Relaxed crystal structures

CaGe3Se4 (R3m), relaxed in r2SCAN+rVV10:
{"group": "R3m", "cell": {"a": 7.972, "c": 10.538}, "sites": [["Ca", "3a", 0, 0, 0.005], ["Ge", "9b", 0.5021, 0.4979, 0.0405], ["Se", "3a", 0, 0, 0.5001], ["Se", "9b", 0.4953, 0.5047, 0.4986]]}

CaGe3Se4 (Pm), relaxed in HSEsol:
{"group": "Pm", "cell": {"a": 4.133, "b": 3.953, "c": 11.529, "beta": 90.37}, "sites": [["Ca", "1a", 0, 0, 0], ["Ge", "1a", 0.0284, 0, 0.5037], ["Ge", "1b", 0.4742, 0.5, 0.2386], ["Ge", "1b", 0.5047, 0.5, 0.7345], ["Se", "1a", 0.0614, 0, 0.2539], ["Se", "1a", 0.9231, 0, 0.7417], ["Se", "1b", 0.4436, 0.5, 0.5127], ["Se", "1b", 0.4976, 0.5, 0.0128]]}
